Relaxed structures: Fm-3m NdSb(100) on I4/mcm KN3(112)

7 cells of NdSb(100) on 3 of KN3(112), with [01-3] along [1-31]; the film is strained by +2.6% and −3.4% in the plane and +0.2% along its normal. The learned potential PET-MAD placed the film on the substrate, for up to three pairs of terminations. DFT then relaxed up to 6 Å on each side of the interface, with the rest of the substrate held and the rest of the film rigid, and the same atoms of each slab alone.

The interface (42 K, 126 N, 28 Nd and 28 Sb atoms), relaxed in r2SCAN+rVV10:
224
Lattice="5.5027 8.5679 0 -11.0054 8.5679 0 0 0 43.2" pbc="T T F"
N -4.841 6.427 6.528
N 0.662 6.427 6.528
N -4.841 14.995 6.528
N -0.371 0.967 7.131
N -0.367 2.143 7.129
N -0.365 3.32 7.121
K -3.148 4.36 7.094
K 2.355 4.36 7.094
N -5.831 6.428 7.144
N -0.329 6.428 7.144
K -8.652 8.493 7.093
K -3.149 8.493 7.093
K 2.354 8.493 7.093
N -5.873 9.535 7.131
N -0.371 9.535 7.131
N -5.87 10.711 7.129
N -0.367 10.711 7.129
N -5.868 11.888 7.121
N -0.365 11.888 7.121
K -3.148 12.928 7.094
N -5.831 14.996 7.144
N -6.834 6.428 7.769
N -1.331 6.428 7.769
N -6.834 14.996 7.769
N -8.349 10.711 8.924
N -2.846 10.711 8.924
N 2.657 10.711 8.924
N -9.226 10.713 9.708
N -3.723 10.713 9.708
N 1.779 10.713 9.708
K -0.947 4.296 9.77
N -3.695 5.249 9.782
N 1.808 5.249 9.782
N -3.695 6.424 9.776
N 1.808 6.424 9.776
N -9.201 7.598 9.775
N -3.698 7.598 9.775
N 1.805 7.598 9.775
K -6.454 8.562 9.772
K -0.951 8.562 9.772
K 4.552 8.562 9.772
K -6.45 12.864 9.77
K -0.947 12.864 9.77
N -3.695 13.817 9.782
N -3.695 14.992 9.776
N 0.905 2.145 10.491
N -4.598 10.713 10.491
N 0.905 10.713 10.491
N -6.083 6.426 11.736
N -0.58 6.426 11.736
N -6.083 14.994 11.736
N -1.5 2.142 12.478
N -1.5 3.324 12.478
K -4.252 4.284 12.478
K 1.251 4.284 12.478
N -7.003 6.426 12.478
N -1.5 6.426 12.478
N 4.003 6.426 12.478
K -9.754 8.568 12.478
K -4.252 8.568 12.478
K 1.251 8.568 12.478
N -7.003 9.528 12.478
N -1.5 9.528 12.478
N 4.003 9.528 12.478
N -7.003 10.71 12.478
N -1.5 10.71 12.478
N -7.003 11.892 12.478
N -1.5 11.892 12.478
K -4.252 12.852 12.478
N -7.923 6.426 13.22
N -2.42 6.426 13.22
N 3.083 6.426 13.22
N -9.418 10.71 14.425
N -3.915 10.71 14.425
N 1.587 10.71 14.425
N 0.667 2.142 15.167
K -2.084 4.284 15.167
N -4.835 5.244 15.167
N 0.668 5.244 15.167
N -4.835 6.426 15.167
N 0.667 6.426 15.167
N -4.835 7.608 15.167
N 0.667 7.608 15.167
K -7.587 8.568 15.167
K -2.084 8.568 15.167
K 3.419 8.568 15.167
N -4.835 10.71 15.167
N 0.668 10.71 15.167
K -7.587 12.852 15.167
K -2.084 12.852 15.167
N -4.835 13.812 15.167
N -4.835 14.994 15.167
N -4.835 16.176 15.167
N -0.253 2.142 15.908
N -5.755 10.71 15.908
N -0.253 10.71 15.908
N -7.25 6.426 17.113
N -1.748 6.426 17.113
N 3.755 6.426 17.113
N -2.668 2.142 17.855
N -2.668 3.324 17.855
K -5.419 4.284 17.855
K 0.084 4.284 17.855
N -8.17 6.426 17.855
N -2.668 6.426 17.855
N 2.835 6.426 17.855
K -10.922 8.568 17.855
K -5.419 8.568 17.855
K 0.084 8.568 17.855
N -8.17 9.528 17.855
N -2.668 9.528 17.855
N 2.835 9.528 17.855
N -8.17 10.71 17.855
N -2.668 10.71 17.855
N -8.17 11.892 17.855
N -2.668 11.892 17.855
K -5.419 12.852 17.855
N -3.588 6.426 18.597
N 1.915 6.426 18.597
N -3.588 14.994 18.597
N 0.363 2.15 19.725
N 0.314 10.726 19.722
N -5.047 10.73 19.759
N -0.557 2.149 20.453
N -6.017 7.573 20.543
K -3.249 8.566 20.498
N -5.953 10.724 20.511
N -0.605 10.738 20.454
K -3.234 4.225 20.553
K 2.293 4.207 20.588
N -0.418 5.216 20.638
N -5.994 6.399 20.615
N -0.477 6.39 20.611
N -0.538 7.565 20.585
K 2.189 8.601 20.564
K -8.758 8.659 20.619
K -3.259 12.906 20.593
N -6.001 16.19 20.623
N -5.971 5.224 20.691
N -5.996 13.838 20.699
N -5.998 15.016 20.661
N -1.476 2.151 21.188
N -1.518 10.747 21.194
N -6.853 10.718 21.265
N 2.477 6.627 22.548
N -2.81 6.287 22.592
N -3.172 15.109 22.671
N 1.1 10.316 22.782
N -9.593 10.456 22.844
N -3.881 9.745 22.941
K -1.093 8.621 23.225
K -0.647 4.039 23.342
N 2.134 5.845 23.349
K 4.425 8.856 23.309
N -3.686 6.133 23.356
K -6.17 8.158 23.355
K -6.318 12.684 23.422
K -0.99 12.693 23.359
N -4.101 15.219 23.381
N -8.668 10.316 23.547
N 1.947 10.667 23.506
N -3.723 10.77 23.473
N -3.564 11.808 24.026
N 1.813 5.028 24.139
N -4.571 5.977 24.118
N -5.03 15.318 24.099
N -2.69 2.453 24.223
N -7.733 10.187 24.251
Sb 0.61 1.764 26.624
Sb -1.635 5.47 26.588
Sb -7.902 6.637 26.585
Sb 2.258 7.901 26.562
Sb -4.04 9.072 26.607
Sb -0.153 11.508 26.608
Nd 1.495 4.845 26.71
Nd -4.791 6.026 26.718
Nd -7.239 9.74 26.74
Nd -3.285 12.129 26.695
Nd -5.547 15.796 26.693
Nd -2.489 2.385 26.752
Sb -6.392 12.773 26.767
Nd -0.887 8.484 26.97
Nd -7.965 6.647 29.843
Nd 0.664 1.758 29.852
Sb -2.485 2.371 29.92
Sb 1.46 4.822 29.904
Nd -1.682 5.41 29.867
Sb -4.819 6.036 29.9
Nd 2.276 7.87 29.858
Nd -4.071 9.104 29.869
Sb -7.205 9.71 29.909
Nd -0.118 11.567 29.869
Sb -3.258 12.154 29.893
Nd -6.401 12.773 29.895
Sb -5.598 15.832 29.883
Sb -0.896 8.487 29.967
Sb 0.672 1.756 33.063
Nd -2.47 2.367 33.08
Nd 1.46 4.815 33.08
Sb -1.686 5.428 33.063
Nd -4.829 6.039 33.08
Sb -7.975 6.652 33.063
Sb 2.244 7.876 33.063
Nd -0.898 8.487 33.08
Sb -4.045 9.1 33.063
Nd -7.187 9.711 33.08
Sb -0.114 11.548 33.063
Nd -3.256 12.159 33.08
Sb -6.403 12.772 33.063
Nd -5.615 15.831 33.08
Nd 0.676 1.76 36.245
Nd -1.682 5.432 36.245
Nd -7.971 6.656 36.245
Nd 2.248 7.88 36.245
Nd -4.041 9.104 36.245
Nd -0.11 11.552 36.245
Nd -6.399 12.775 36.245
Sb -2.468 2.371 36.402
Sb 1.463 4.819 36.402
Sb -4.826 6.043 36.402
Sb -0.896 8.491 36.402
Sb -7.184 9.715 36.402
Sb -3.254 12.163 36.402
Sb -5.612 15.835 36.402

The strained slab of Fm-3m NdSb(100) alone (28 Nd and 28 Sb atoms), relaxed in r2SCAN+rVV10:
56
Lattice="5.5027 8.5679 0 -11.0054 8.5679 0 0 0 23.04" pbc="T T F"
Sb 0.635 1.755 6.703
Sb -1.723 5.427 6.703
Sb -8.012 6.651 6.703
Sb 2.208 7.875 6.703
Sb -4.081 9.099 6.703
Sb -0.151 11.547 6.703
Sb -6.44 12.771 6.703
Nd -2.509 2.367 6.887
Nd 1.422 4.815 6.887
Nd -4.867 6.039 6.887
Nd -0.937 8.487 6.887
Nd -7.226 9.711 6.887
Nd -3.295 12.159 6.887
Nd -5.653 15.831 6.887
Nd 0.636 1.751 9.945
Nd -1.722 5.423 9.945
Nd -8.011 6.647 9.945
Nd 2.208 7.871 9.945
Nd -4.081 9.095 9.945
Nd -0.15 11.543 9.945
Nd -6.439 12.767 9.945
Sb -2.509 2.363 9.992
Sb 1.422 4.811 9.992
Sb -4.867 6.035 9.992
Sb -0.936 8.483 9.992
Sb -7.225 9.707 9.992
Sb -3.295 12.155 9.992
Sb -5.653 15.827 9.992
Sb 0.634 1.747 13.148
Sb -1.724 5.419 13.148
Sb -8.013 6.643 13.148
Sb 2.206 7.867 13.148
Sb -4.083 9.091 13.148
Sb -0.152 11.539 13.148
Sb -6.441 12.763 13.148
Nd -2.508 2.357 13.165
Nd 1.422 4.805 13.165
Nd -4.867 6.029 13.165
Nd -0.936 8.477 13.165
Nd -7.225 9.701 13.165
Nd -3.294 12.149 13.165
Nd -5.653 15.821 13.165
Nd 0.638 1.75 16.33
Nd -1.72 5.422 16.33
Nd -8.009 6.646 16.33
Nd 2.21 7.87 16.33
Nd -4.079 9.094 16.33
Nd -0.148 11.542 16.33
Nd -6.437 12.766 16.33
Sb -2.506 2.361 16.486
Sb 1.425 4.81 16.486
Sb -4.864 6.033 16.486
Sb -0.934 8.481 16.486
Sb -7.222 9.705 16.486
Sb -3.292 12.153 16.486
Sb -5.65 15.825 16.486
